Relaxed crystal structures

ReCu63 (Fm-3m), relaxed in r2SCAN:
{"group": "Fm-3m", "cell": {"a": 14.339}, "sites": [["Re", "4a", 0, 0, 0], ["Cu", "4b", 0.5, 0.5, 0.5], ["Cu", "8c", 0.25, 0.25, 0.25], ["Cu", "24d", 0, 0.25, 0.25], ["Cu", "24e", 0.2505, 0, 0], ["Cu", "48h", 0, 0.1262, 0.1262], ["Cu", "48i", 0.5, 0.125, 0.125], ["Cu", "96k", 0.1252, 0.1252, 0.2504]]}

TaCu63 (Fm-3m), relaxed in r2SCAN:
{"group": "Fm-3m", "cell": {"a": 14.362}, "sites": [["Ta", "4a", 0, 0, 0], ["Cu", "4b", 0.5, 0.5, 0.5], ["Cu", "8c", 0.25, 0.25, 0.25], ["Cu", "24d", 0, 0.25, 0.25], ["Cu", "24e", 0.2499, 0, 0], ["Cu", "48h", 0, 0.1275, 0.1275], ["Cu", "48i", 0.5, 0.1248, 0.1248], ["Cu", "96k", 0.1254, 0.1254, 0.2508]]}

CrCu63 (Fm-3m), relaxed in r2SCAN:
{"group": "Fm-3m", "cell": {"a": 14.334}, "sites": [["Cr", "4a", 0, 0, 0], ["Cu", "4b", 0.5, 0.5, 0.5], ["Cu", "8c", 0.25, 0.25, 0.25], ["Cu", "24d", 0, 0.25, 0.25], ["Cu", "24e", 0.2497, 0, 0], ["Cu", "48h", 0, 0.1265, 0.1265], ["Cu", "48i", 0.5, 0.1249, 0.1249], ["Cu", "96k", 0.1252, 0.1252, 0.2503]]}

Cu63Sb (Fm-3m), relaxed in r2SCAN:
{"group": "Fm-3m", "cell": {"a": 14.381}, "sites": [["Cu", "4a", 0, 0, 0], ["Cu", "8c", 0.25, 0.25, 0.25], ["Cu", "24d", 0, 0.25, 0.25], ["Cu", "24e", 0.2482, 0, 0], ["Cu", "48h", 0, 0.125, 0.125], ["Cu", "48i", 0.5, 0.1292, 0.1292], ["Cu", "96k", 0.1255, 0.1255, 0.2493], ["Sb", "4b", 0.5, 0.5, 0.5]]}

IrCu63 (Fm-3m), no spin, relaxed in r2SCAN:
{"group": "Fm-3m", "cell": {"a": 14.333}, "sites": [["Ir", "4a", 0, 0, 0], ["Cu", "4b", 0.5, 0.5, 0.5], ["Cu", "8c", 0.25, 0.25, 0.25], ["Cu", "24d", 0, 0.25, 0.25], ["Cu", "24e", 0.2505, 0, 0], ["Cu", "48h", 0, 0.1264, 0.1264], ["Cu", "48i", 0.5, 0.1249, 0.1249], ["Cu", "96k", 0.1251, 0.1251, 0.2504]]}

CrCu63 (Fm-3m), no spin, relaxed in r2SCAN:
{"group": "Fm-3m", "cell": {"a": 14.316}, "sites": [["Cr", "4a", 0, 0, 0], ["Cu", "4b", 0.5, 0.5, 0.5], ["Cu", "8c", 0.25, 0.25, 0.25], ["Cu", "24d", 0, 0.25, 0.25], ["Cu", "24e", 0.2502, 0, 0], ["Cu", "48h", 0, 0.1249, 0.1249], ["Cu", "48i", 0.5, 0.125, 0.125], ["Cu", "96k", 0.1251, 0.1251, 0.2502]]}

CrCu63 (Fm-3m), relaxed in revTPSS:
{"group": "Fm-3m", "cell": {"a": 14.248}, "sites": [["Cr", "4a", 0, 0, 0], ["Cu", "4b", 0.5, 0.5, 0.5], ["Cu", "8c", 0.25, 0.25, 0.25], ["Cu", "24d", 0, 0.25, 0.25], ["Cu", "24e", 0.2498, 0, 0], ["Cu", "48h", 0, 0.1262, 0.1262], ["Cu", "48i", 0.5, 0.125, 0.125], ["Cu", "96k", 0.1252, 0.1252, 0.2503]]}

Cu63In (Fm-3m), no spin, relaxed in r2SCAN:
{"group": "Fm-3m", "cell": {"a": 14.373}, "sites": [["Cu", "4a", 0, 0, 0], ["Cu", "8c", 0.25, 0.25, 0.25], ["Cu", "24d", 0, 0.25, 0.25], ["Cu", "24e", 0.2497, 0, 0], ["Cu", "48h", 0, 0.1251, 0.1251], ["Cu", "48i", 0.5, 0.1288, 0.1288], ["Cu", "96k", 0.1254, 0.1254, 0.2494], ["In", "4b", 0.5, 0.5, 0.5]]}

OsCu63 (Fm-3m), relaxed in r2SCAN:
{"group": "Fm-3m", "cell": {"a": 14.332}, "sites": [["Os", "4a", 0, 0, 0], ["Cu", "4b", 0.5, 0.5, 0.5], ["Cu", "8c", 0.25, 0.25, 0.25], ["Cu", "24d", 0, 0.25, 0.25], ["Cu", "24e", 0.2505, 0, 0], ["Cu", "48h", 0, 0.1262, 0.1262], ["Cu", "48i", 0.5, 0.125, 0.125], ["Cu", "96k", 0.1251, 0.1251, 0.2503]]}

VCu63 (Fm-3m), relaxed in r2SCAN:
{"group": "Fm-3m", "cell": {"a": 14.336}, "sites": [["V", "4a", 0, 0, 0], ["Cu", "4b", 0.5, 0.5, 0.5], ["Cu", "8c", 0.25, 0.25, 0.25], ["Cu", "24d", 0, 0.25, 0.25], ["Cu", "24e", 0.2496, 0, 0], ["Cu", "48h", 0, 0.1264, 0.1264], ["Cu", "48i", 0.5, 0.1249, 0.1249], ["Cu", "96k", 0.1252, 0.1252, 0.2504]]}

WCu63 (Fm-3m), relaxed in r2SCAN:
{"group": "Fm-3m", "cell": {"a": 14.35}, "sites": [["W", "4a", 0, 0, 0], ["Cu", "4b", 0.5, 0.5, 0.5], ["Cu", "8c", 0.25, 0.25, 0.25], ["Cu", "24d", 0, 0.25, 0.25], ["Cu", "24e", 0.2504, 0, 0], ["Cu", "48h", 0, 0.1266, 0.1266], ["Cu", "48i", 0.5, 0.1249, 0.1249], ["Cu", "96k", 0.1253, 0.1253, 0.2505]]}

Cu63Sn (Fm-3m), relaxed in r2SCAN:
{"group": "Fm-3m", "cell": {"a": 14.377}, "sites": [["Cu", "4a", 0, 0, 0], ["Cu", "8c", 0.25, 0.25, 0.25], ["Cu", "24d", 0, 0.25, 0.25], ["Cu", "24e", 0.249, 0, 0], ["Cu", "48h", 0, 0.125, 0.125], ["Cu", "48i", 0.5, 0.1289, 0.1289], ["Cu", "96k", 0.1255, 0.1255, 0.2493], ["Sn", "4b", 0.5, 0.5, 0.5]]}

VCu63 (Fm-3m), no spin, relaxed in r2SCAN:
{"group": "Fm-3m", "cell": {"a": 14.328}, "sites": [["V", "4a", 0, 0, 0], ["Cu", "4b", 0.5, 0.5, 0.5], ["Cu", "8c", 0.25, 0.25, 0.25], ["Cu", "24d", 0, 0.25, 0.25], ["Cu", "24e", 0.2501, 0, 0], ["Cu", "48h", 0, 0.1256, 0.1256], ["Cu", "48i", 0.5, 0.1249, 0.1249], ["Cu", "96k", 0.1252, 0.1252, 0.2503]]}
